Relaxed structures from a DFT study of an O vacancy in a stack of amorphous Al2O3 between Mo(110) electrodes

They can include metastable forms and reference structures, such as a clean host or a free molecule. Learned potentials proposed many of the starting structures, and made any amorphous part.

A periodic cell (Al66Mo80O98), relaxed in r2SCAN:
244
Lattice="10.3305 0 0 -0.961 10.8722 0 0.2817 -0.5914 27.2371" pbc="T T T"
Mo 1.249 0.738 0.04
Mo 8.723 4.21 0.022
Mo 5.816 7.624 0.002
Mo 3.203 8.233 0.042
Mo 8.927 1.444 0.081
Mo 3.632 2.825 0.083
Mo 6.096 4.966 0.106
Mo 0.819 6.158 0.067
Mo 8.552 6.863 0.1
Mo 8.301 9.576 0.051
Mo 5.46 10.557 0.066
Mo 7.752 0.49 2.22
Mo 5.085 1.165 2.197
Mo 2.463 1.82 2.184
Mo -0.156 2.501 2.214
Mo 7.502 3.17 2.222
Mo 4.867 3.881 2.192
Mo 2.242 4.524 2.199
Mo -0.362 5.167 2.217
Mo 7.286 5.933 2.237
Mo 4.613 6.583 2.228
Mo 1.982 7.216 2.21
Mo -0.649 7.924 2.235
Mo 7.009 8.638 2.17
Mo 4.364 9.311 2.188
Mo 1.748 9.964 2.174
Mo -0.882 10.644 2.241
Mo 3.906 0.112 4.428
Mo 1.276 0.76 4.448
Mo 6.307 2.157 4.435
Mo 3.667 2.814 4.423
Mo 1.038 3.487 4.434
Mo 8.716 4.186 4.442
Mo 6.063 4.864 4.449
Mo 3.426 5.531 4.443
Mo 0.785 6.223 4.426
Mo 8.469 6.905 4.414
Mo 3.18 8.275 4.445
Mo 5.589 10.306 4.429
Mo 8.952 1.465 4.452
Mo 5.814 7.596 4.457
Mo 0.559 8.919 4.466
Mo 8.223 9.628 4.462
Mo 5.132 1.089 6.643
Mo 2.215 4.522 6.622
Mo 9.921 5.175 6.627
Mo 7.74 0.435 6.707
Mo 2.475 1.795 6.68
Mo 10.158 2.477 6.657
Mo 7.548 3.151 6.678
Mo 4.873 3.835 6.696
Mo 7.266 5.864 6.66
Mo 4.606 6.619 6.66
Mo 1.981 7.2 6.724
Mo 9.676 7.904 6.687
Mo 7.007 8.614 6.658
Mo 4.369 9.273 6.704
Mo 1.749 9.914 6.696
Mo 9.432 10.638 6.67
Mo 9.135 1.482 8.826
Mo 3.738 2.706 8.79
Mo 5.966 4.919 8.778
Mo 8.462 6.858 8.764
Mo 5.793 7.501 8.814
Mo 0.498 8.958 8.826
Mo 3.865 0.05 8.853
Mo 1.35 0.702 8.886
Mo 0.936 3.63 8.875
Mo 8.7 4.203 8.899
Mo 3.371 5.382 8.919
Mo 0.705 6.251 8.924
Mo 5.632 10.377 8.938
Mo 6.302 2.112 8.967
Mo 3.184 8.184 8.98
Mo 8.221 9.59 8.999
O 7.025 3.79 10.133
O 2.62 3.815 10.195
O 9.761 3.012 10.315
O 1.249 7.662 10.448
O 4.586 7.877 10.622
Al 7.905 0.554 10.99
O 2.954 10.523 10.951
O 1.188 1.082 11.079
Al 4.966 1.149 11.079
Al 9.488 10.491 11.095
Al 4.619 6.154 11.178
Al 7.982 8.013 11.213
Al 5.296 9.159 11.626
Al 2.552 0.291 11.947
O 3.53 1.871 11.905
Al 2.623 3.314 11.869
Al 7.079 3.992 11.885
O 6.152 5.503 11.948
O 7.909 2.172 11.999
Al 0.631 8.029 12.068
O 0.44 9.74 12.14
Al 9.706 3.104 12.161
O 9.169 0.016 12.317
O 8.688 4.567 12.367
O 9.325 7.347 12.379
O 6.609 8.111 12.438
O 1.041 3.707 12.526
O 5.73 0.89 12.777
O 4.314 6.686 12.967
O 4.088 9.275 12.994
O 6.278 3.419 13.434
O 3.337 4.046 13.357
Al 8.996 5.924 13.386
Al 6.09 6.584 13.352
Al 6.999 1.837 13.509
O 1.612 7.643 13.562
Al 4.721 -0.075 13.811
O 2.981 0.177 13.768
Al 3.382 7.898 13.777
Al 9.388 0.652 13.917
O 9.541 2.412 13.919
Al 1.692 4.313 14.136
Al 4.782 3.719 14.306
O 0.073 5.482 14.337
O 7.552 6.225 14.392
O 7.734 0.695 14.653
O 0.245 -0.148 14.922
O 5.296 5.338 15.026
Al 1.079 6.746 15.051
Al 2.012 -0.061 15.235
O 2.441 5.641 15.205
O 1.265 3.137 15.318
O 4.718 2.429 15.44
O 4.374 10.48 15.384
O 3.877 7.863 15.509
Al 9.815 3.23 15.621
O 8.122 3.839 15.908
Al 6.968 5.346 15.933
Al 3.963 6.157 15.908
O 1.784 9.361 15.937
Al 6.932 -0.116 16.111
O 2.223 1.208 16.419
O 7.455 9.719 16.448
Al 9.848 -0.145 16.576
O 0.453 7.062 16.649
O 9.706 1.665 16.739
Al 3.529 9.456 16.73
Al 3.882 1.704 16.776
O 6.638 6.802 17.099
Al 1.552 2.793 17.194
O 0.32 4.152 17.207
O 6.874 1.227 17.283
Al 7.239 2.961 17.296
O 6.215 4.355 17.324
Al 0.926 8.605 17.433
O 5.261 9.538 17.52
O -0.232 9.947 17.471
O 4.082 5.845 17.584
Al 6.723 8.51 17.586
O 4.338 0.268 17.654
O 3.234 2.953 17.899
Al 0.189 5.745 17.923
O 2.6 8.66 18.191
Al 5.788 5.727 18.39
Al 9.54 1.845 18.516
Al 5.81 0.406 18.707
O 8.316 3.047 18.725
O 9.003 5.797 18.704
O 9.359 0.163 18.965
O 0.815 2.32 18.991
O 1.522 6.222 19.066
Al 3.304 6.307 19.062
O 0.155 8.311 19.111
O 5.463 2.124 19.318
O 7.293 8.559 19.253
Al -0.502 9.93 19.333
Al 3.976 3.059 19.534
O 4.988 7.018 19.55
Al 2.369 9.768 19.634
Al 8.305 4.57 19.676
O 1.917 -0.001 19.77
O 3.494 4.728 19.946
O 6.572 4.962 19.867
O 3.965 10.274 19.99
O 7.097 0.471 20.185
Al 7.433 10.112 20.299
Al 1.491 1.583 20.447
Al 0.888 7.329 20.417
Al 6.347 7.636 20.561
O 3.105 2.104 20.817
Al 6.368 2.007 20.913
O 1.899 8.734 20.974
O 9.079 9.952 21.071
O 9.412 4.767 21.172
O 7.786 2.878 21.402
O 6.324 9.177 21.417
O 5.224 3.361 21.477
Al 4.841 10.16 21.509
Al 3.125 5.119 21.628
O 2.03 6.445 21.637
O 7.221 6.492 21.659
O -0.405 7.554 21.652
Al 6.1 4.911 21.769
O 0.399 2.049 21.854
Al 9.336 3.208 22.049
Al 8.921 6.224 22.049
O 4.613 5.902 22.112
O 5.442 0.935 22.215
Al 3.985 2.468 22.364
Al 2.574 7.977 22.469
O 3.989 9.006 22.527
Al -0.443 9.172 22.546
O 2.771 3.814 22.72
O 1.36 -0.186 23.388
Al 0.598 1.4 23.599
O 6.133 4.664 23.64
O 8.406 8.959 23.629
O 1.2 8.393 23.663
O 9.271 3.574 23.762
O 8.839 6.191 23.808
Al 4.84 6.011 23.902
O 9.214 1.022 23.986
O 5.935 7.43 23.98
O 5.755 10.266 23.976
Al 5.475 0.75 24.124
O 4.328 2.201 24.084
O 3.365 7.216 24.092
Al 4.648 8.782 24.232
Al 7.661 7.428 24.252
Al 7.479 10.341 24.266
Al 2.325 3.998 24.471
O 1.139 5.398 24.469
O 6.702 2.009 24.714
O 1.4 2.506 24.707
O 3.31 10.277 24.71
Al 1.473 9.944 24.759
Al 5.47 3.471 24.856
O 3.935 4.744 24.913
Al 9.703 4.971 24.885
Al 8.443 2.439 24.954
Al 1.73 7.075 24.956
O 7.78 7.478 26.009
O 4.972 8.448 26.033
O 7.516 10.176 26.011
Mo 4.14 -0.349 27.115
Mo 1.259 2.822 27.074
Mo 3.76 4.998 27.14
Mo 6.56 1.709 27.183
Mo 0.867 8.401 27.217

A periodic cell (Al66Mo80O99), relaxed in r2SCAN:
245
Lattice="10.3305 0 0 -0.961 10.8722 0 0.2817 -0.5914 27.2371" pbc="T T T"
Mo 1.245 0.726 0.035
Mo 8.72 4.191 0.025
Mo 3.192 8.212 0.031
Mo 8.308 9.556 0.032
Mo 8.925 1.424 0.074
Mo 3.629 2.81 0.073
Mo 6.093 4.954 0.109
Mo 0.815 6.139 0.058
Mo 8.546 6.846 0.089
Mo 5.451 10.551 0.058
Mo 7.752 0.487 2.21
Mo 5.087 1.167 2.197
Mo 2.468 1.812 2.167
Mo -0.156 2.497 2.207
Mo 7.506 3.164 2.216
Mo 4.871 3.875 2.188
Mo 2.247 4.522 2.19
Mo -0.364 5.162 2.205
Mo 7.289 5.926 2.228
Mo 4.618 6.582 2.217
Mo 1.986 7.213 2.196
Mo -0.647 7.914 2.223
Mo 7.011 8.634 2.156
Mo 4.365 9.316 2.174
Mo 1.748 9.959 2.166
Mo -0.886 10.644 2.226
Mo 3.902 0.118 4.41
Mo 1.274 0.767 4.439
Mo 6.307 2.154 4.426
Mo 3.658 2.824 4.427
Mo 1.03 3.478 4.404
Mo 8.713 4.183 4.434
Mo 6.068 4.86 4.441
Mo 3.43 5.529 4.427
Mo 0.789 6.215 4.416
Mo 8.46 6.912 4.398
Mo 5.814 7.596 4.434
Mo 3.182 8.272 4.43
Mo 0.556 8.931 4.439
Mo 8.215 9.624 4.445
Mo 5.586 10.304 4.415
Mo 8.943 1.463 4.451
Mo 5.123 1.088 6.638
Mo 2.238 4.54 6.636
Mo -0.397 5.178 6.588
Mo 7.25 5.863 6.639
Mo 4.643 6.596 6.64
Mo 7.758 0.46 6.693
Mo 2.468 1.809 6.663
Mo 10.148 2.506 6.662
Mo 7.536 3.175 6.686
Mo 4.886 3.832 6.696
Mo 1.972 7.227 6.666
Mo 9.682 7.915 6.654
Mo 7.005 8.638 6.654
Mo 4.367 9.282 6.658
Mo 1.746 9.917 6.674
Mo 9.431 10.653 6.658
Mo 3.37 5.447 8.743
Mo 8.491 6.844 8.662
Mo 3.837 0.034 8.836
Mo 1.284 0.691 8.77
Mo 3.712 2.73 8.804
Mo 5.766 7.543 8.772
Mo 0.482 8.964 8.829
Mo 9.106 1.398 8.866
Mo 6.24 2.059 8.933
Mo 0.982 3.634 8.859
Mo 8.788 4.226 8.88
Mo 5.998 4.891 8.935
Mo 0.685 6.26 8.923
Mo 3.153 8.098 8.87
Mo 8.227 9.615 8.982
Mo 5.592 10.374 8.976
O 7.207 3.591 10.004
O 9.827 3.021 10.234
O 2.764 4.042 10.204
O 1.341 7.712 10.413
O 4.361 7.671 10.736
O 2.792 10.607 11.049
Al 4.776 1.317 11.053
Al 8.296 7.73 11.066
Al 4.236 9.451 11.143
O 5.632 4.883 11.292
Al 9.275 10.58 11.257
Al 7.431 0.483 11.372
Al 5.354 6.537 11.649
O 0.673 1.26 11.831
Al 7.068 3.855 11.788
O 3.338 1.961 11.89
Al 2.717 3.56 11.886
O 8.053 2.097 12.016
Al 2.318 0.454 12.111
Al 9.909 2.893 12.139
O 6.944 7.245 12.083
Al 0.784 8.065 12.083
O 0.369 9.764 12.087
O 8.653 4.568 12.198
O 7.82 10.479 12.341
O 9.533 7.283 12.382
O 5.816 0.838 12.499
O 1.106 3.857 12.508
O 3.968 9.34 12.926
Al 9.053 5.807 13.339
O 3.427 4.162 13.392
O 4.875 6.872 13.356
O 6.428 3.387 13.455
O 1.807 7.622 13.524
Al 4.789 0.086 13.775
O 2.977 0.202 13.777
Al 7.742 2.223 13.827
Al 6.581 7.346 13.822
Al 3.574 7.954 13.88
O 9.412 2.753 13.988
Al 7.859 10.248 14.074
Al 1.719 4.361 14.171
Al 4.883 3.665 14.289
O 0.142 5.524 14.344
O 6.885 8.88 14.434
O 7.688 6.122 14.521
O 7.744 0.691 14.723
O 9.482 10.508 14.889
Al 1.92 -0.164 15.147
Al 1.147 6.813 15.054
O 4.643 2.205 15.207
O 1.286 3.14 15.311
O 5.291 5.1 15.278
O 2.461 5.655 15.266
O 4.343 10.42 15.343
O 3.876 7.832 15.634
Al 9.827 3.289 15.657
O 1.7 9.27 15.88
O 8.046 3.706 15.986
Al 6.959 5.267 16.017
Al 4.001 6.089 15.967
Al 6.886 -0.148 16.131
O 2.136 1.105 16.344
Al 9.902 -0.063 16.584
Al 3.819 1.601 16.62
O 0.442 7.055 16.654
Al 3.499 9.405 16.714
O 7.475 9.891 16.703
O 9.824 1.714 16.822
Al 1.511 2.72 17.133
O 0.302 4.147 17.199
O 6.645 6.806 17.16
O 6.797 1.211 17.302
Al 7.204 2.906 17.426
Al 0.871 8.607 17.435
O 6.275 4.349 17.512
O 5.218 9.507 17.52
O -0.249 9.978 17.542
O 4.292 0.245 17.608
Al 6.725 8.536 17.624
O 4.109 5.843 17.661
O 3.232 2.89 17.759
Al 0.221 5.745 17.902
O 2.543 8.667 18.176
Al 5.798 5.755 18.472
Al 9.602 1.877 18.6
Al 5.747 0.376 18.691
O 9.059 5.825 18.733
O 8.331 3.029 18.813
O 0.883 2.365 19.04
O 9.397 0.243 19.145
O 1.533 6.193 19.078
Al 3.31 6.279 19.117
O 0.144 8.303 19.14
O 5.456 2.131 19.329
O 7.276 8.574 19.308
Al 3.926 3.007 19.402
Al -0.527 9.921 19.391
O 4.981 7.01 19.649
Al 2.305 9.717 19.637
Al 8.324 4.604 19.651
O 1.896 -0.024 19.845
O 3.526 4.663 19.947
O 6.624 4.998 19.974
O 3.885 10.255 19.976
O 7.002 0.392 20.154
Al 0.872 7.284 20.416
Al 7.42 10.136 20.355
Al 1.527 1.577 20.48
Al 6.356 7.661 20.623
O 3.156 2.104 20.784
Al 6.384 1.963 20.917
O 1.889 8.673 20.986
O 9.064 9.877 21.135
O 9.303 4.683 21.212
O 7.891 2.505 21.52
O 6.31 9.196 21.482
Al 4.795 10.139 21.468
O 5.351 3.333 21.587
Al 3.132 5.049 21.626
O 2.041 6.381 21.633
O -0.395 7.478 21.675
Al 6.097 4.939 21.822
O 7.211 6.538 21.768
O 0.473 2.025 21.909
Al 9.35 3.111 22.076
Al 8.909 6.173 22.08
O 5.382 0.889 22.222
O 4.587 5.86 22.158
Al 4.046 2.42 22.342
Al 2.577 7.921 22.465
O 3.974 8.978 22.53
Al -0.441 9.107 22.569
O 2.789 3.745 22.717
O 1.371 -0.238 23.423
Al 0.626 1.352 23.627
O 6.157 4.694 23.708
O 1.193 8.339 23.665
O 8.407 8.913 23.657
O 9.293 3.538 23.782
O 8.852 6.152 23.839
Al 4.822 5.998 23.94
O 9.243 0.98 24.025
O 5.909 7.419 24.009
O 5.749 10.252 24.012
Al 5.471 0.727 24.12
O 4.333 2.183 24.097
O 3.355 7.193 24.114
Al 7.641 7.38 24.234
Al 4.641 8.773 24.23
Al 7.479 10.305 24.262
Al 2.34 3.945 24.452
O 1.152 5.347 24.479
O 6.704 1.986 24.725
O 3.303 10.252 24.725
O 1.411 2.467 24.75
Al 1.478 9.891 24.759
Al 8.449 2.4 24.945
Al 5.477 3.449 24.852
O 3.924 4.711 24.926
Al 9.715 4.932 24.891
Al 1.718 7.036 24.953
O 7.768 7.452 26.002
O 4.961 8.442 26.042
O 7.512 10.159 26.017
Mo 4.136 -0.362 27.1
Mo 1.256 2.802 27.064
Mo 3.754 4.986 27.132
Mo 6.555 1.702 27.174
Mo 6.09 7.026 27.232
Mo 0.859 8.385 27.211

A periodic cell (Al66Mo80O98), relaxed in HSE06:
244
Lattice="10.3305 0 0 -0.961 10.8722 0 0.2817 -0.5914 27.2371" pbc="T T T"
Mo 5.819 7.619 0.019
Mo 0.588 9.016 0.014
Mo 1.248 0.742 0.071
Mo 8.919 1.432 0.113
Mo 3.625 2.826 0.112
Mo 8.71 4.213 0.05
Mo 6.093 4.974 0.135
Mo 0.815 6.156 0.105
Mo 8.543 6.874 0.13
Mo 3.215 8.244 0.065
Mo 8.291 9.582 0.079
Mo 5.441 10.539 0.083
Mo 7.746 0.514 2.218
Mo 5.082 1.19 2.211
Mo 2.466 1.835 2.18
Mo -0.16 2.523 2.221
Mo 7.5 3.183 2.228
Mo 4.87 3.896 2.201
Mo 2.247 4.543 2.217
Mo -0.362 5.185 2.224
Mo 7.288 5.943 2.24
Mo 4.62 6.6 2.23
Mo 1.984 7.227 2.206
Mo -0.651 7.93 2.24
Mo 7.013 8.655 2.171
Mo 4.361 9.334 2.184
Mo 1.742 9.977 2.174
Mo -0.884 10.662 2.238
Mo 3.897 0.143 4.414
Mo 1.27 0.79 4.437
Mo 8.937 1.488 4.45
Mo 6.304 2.175 4.429
Mo 3.654 2.843 4.435
Mo 1.02 3.505 4.419
Mo 6.067 4.876 4.447
Mo 3.42 5.547 4.426
Mo 0.781 6.235 4.427
Mo 8.463 6.926 4.418
Mo 5.815 7.61 4.449
Mo 3.173 8.294 4.425
Mo 0.557 8.943 4.443
Mo 5.58 10.326 4.421
Mo 8.704 4.208 4.451
Mo 8.211 9.645 4.451
Mo 5.102 1.122 6.626
Mo 2.467 1.842 6.642
Mo 2.239 4.559 6.644
Mo 9.918 5.195 6.62
Mo 4.626 6.637 6.618
Mo 6.995 8.658 6.646
Mo 4.351 9.313 6.646
Mo 9.432 10.663 6.629
Mo 7.74 0.484 6.681
Mo 10.146 2.531 6.657
Mo 7.546 3.179 6.695
Mo 4.877 3.859 6.684
Mo 7.266 5.891 6.689
Mo 1.965 7.234 6.66
Mo 9.655 7.913 6.681
Mo 1.739 9.928 6.651
Mo 1.288 0.669 8.699
Mo 3.81 0.1 8.832
Mo 9.159 1.444 8.84
Mo 3.718 2.773 8.79
Mo 5.997 4.979 8.807
Mo 3.389 5.429 8.815
Mo 0.686 6.243 8.846
Mo 8.45 6.91 8.758
Mo 5.734 7.54 8.757
Mo 3.149 8.16 8.801
Mo 0.487 8.968 8.813
Mo 0.926 3.664 8.884
Mo 8.718 4.186 8.909
Mo 8.203 9.581 8.926
Mo 5.529 10.431 8.857
Mo 6.228 2.163 8.965
O 7.086 3.761 10.133
O 2.71 4.035 10.217
O 9.789 2.995 10.293
O 1.225 7.63 10.371
O 4.334 7.889 10.554
Al 7.779 0.32 10.931
Al 9.452 10.576 11.007
Al 4.783 1.359 11.106
O 2.904 10.618 11.073
Al 4.368 9.547 11.171
Al 5.275 6.528 11.262
Al 7.924 8.334 11.49
O 3.2 1.909 11.803
Al 2.679 3.527 11.893
Al 7.16 3.803 11.924
O 7.972 1.851 11.97
Al 0.64 8.011 12.018
O 0.44 9.736 11.972
Al 2.348 0.382 12.123
O 6.053 5.14 12.108
O 0.483 1.117 12.193
Al 9.888 2.903 12.186
O 8.001 10.208 12.241
O 6.567 7.562 12.275
O 8.765 4.403 12.351
O 9.333 7.357 12.372
O 1.092 3.807 12.539
O 5.588 0.966 12.774
O 3.987 9.276 12.925
O 4.377 6.632 12.962
Al 9.029 5.84 13.313
O 3.407 3.972 13.445
Al 7.085 1.641 13.513
Al 6.085 6.271 13.507
O 1.644 7.645 13.511
Al 9.566 0.523 13.598
O 6.454 3.248 13.562
Al 3.439 7.844 13.727
Al 4.688 -0.105 13.816
O 2.954 0.194 13.818
O 9.428 2.317 13.949
Al 1.698 4.295 14.193
Al 4.891 3.609 14.321
O 0.112 5.507 14.297
O 7.635 6.078 14.429
O 7.817 0.451 14.558
O 0.278 -0.215 14.845
O 5.358 5.279 15.031
Al 1.101 6.758 15.019
O 2.454 5.63 15.201
Al 2.007 -0.08 15.287
O 1.21 3.092 15.32
O 4.392 10.419 15.358
O 4.73 2.39 15.506
O 3.894 7.82 15.479
Al 9.771 3.055 15.59
Al 3.987 6.118 15.89
O 1.794 9.334 15.938
O 8.163 3.762 15.999
Al 7.061 5.266 15.991
Al 6.968 -0.2 16.065
Al 9.834 -0.217 16.454
O 2.216 1.195 16.454
O 7.464 9.623 16.459
O 0.488 7.036 16.642
Al 3.538 9.416 16.721
O 9.701 1.571 16.751
Al 3.879 1.674 16.819
O 6.668 6.737 17.122
Al 1.548 2.763 17.238
O 6.904 1.144 17.265
Al 7.239 2.881 17.335
O 0.383 4.116 17.273
O 6.236 4.295 17.349
Al 0.923 8.585 17.428
O -0.265 9.917 17.441
O 5.264 9.476 17.515
O 4.353 0.219 17.64
O 4.102 5.8 17.569
Al 6.728 8.45 17.605
Al 0.231 5.716 17.917
O 3.233 2.902 17.952
O 2.594 8.641 18.186
Al 5.801 5.674 18.394
Al 9.539 1.762 18.52
Al 5.819 0.332 18.693
O 9.044 5.767 18.703
O 8.322 2.976 18.766
O 9.346 0.112 19.036
O 0.801 2.252 19.016
O 1.545 6.214 19.082
Al 3.319 6.242 19.053
O 0.169 8.299 19.116
O 5.475 2.06 19.316
O 7.282 8.499 19.276
Al -0.512 9.905 19.327
Al 3.994 3.008 19.576
O 4.992 6.951 19.553
Al 2.354 9.722 19.636
Al 8.335 4.539 19.652
O 1.911 -0.04 19.78
O 6.604 4.922 19.876
O 3.496 4.684 19.96
O 3.951 10.227 19.99
O 7.076 0.393 20.215
Al 7.432 10.046 20.328
Al 0.899 7.309 20.426
Al 1.484 1.538 20.469
Al 6.34 7.575 20.574
Al 6.369 1.944 20.918
O 3.096 2.062 20.853
O 1.895 8.711 21
O 9.082 9.89 21.099
O 9.379 4.708 21.189
O 5.211 3.317 21.45
O 6.307 9.112 21.434
O 7.761 2.79 21.485
Al 4.838 10.123 21.501
Al 3.137 5.093 21.638
O 2.045 6.42 21.658
O 7.219 6.444 21.682
O -0.392 7.502 21.677
Al 6.111 4.856 21.771
O 0.399 2.011 21.89
Al 9.318 3.154 22.075
O 4.631 5.862 22.122
Al 8.918 6.178 22.063
O 5.437 0.893 22.235
Al 3.992 2.44 22.381
Al 2.577 7.952 22.488
O 3.985 8.992 22.559
Al -0.446 9.132 22.563
O 2.79 3.797 22.749
O 1.353 -0.218 23.432
Al 0.599 1.376 23.634
O 6.117 4.604 23.651
O 1.217 8.365 23.701
O 8.409 8.933 23.666
O 9.276 3.547 23.789
O 8.842 6.162 23.829
Al 4.85 5.966 23.912
O 9.217 1 24.033
O 5.945 7.382 24.013
O 5.763 10.23 24.012
Al 5.48 0.713 24.14
O 4.34 2.172 24.099
O 3.382 7.184 24.107
Al 4.662 8.743 24.248
Al 7.67 7.4 24.281
Al 7.484 10.318 24.303
Al 2.332 3.973 24.495
O 1.148 5.376 24.535
O 1.402 2.488 24.743
O 6.698 1.963 24.778
Al 1.479 9.916 24.779
O 3.313 10.261 24.762
Al 5.468 3.431 24.883
Al 9.704 4.944 24.907
Al 8.442 2.42 24.983
O 3.935 4.721 24.955
Al 1.761 7.053 24.989
O 7.783 7.481 26.044
O 4.991 8.421 26.058
O 7.515 10.179 26.055
Mo 4.142 -0.339 27.126
Mo 1.249 2.826 27.112
Mo 6.556 1.695 27.213
Mo 3.766 5.001 27.163
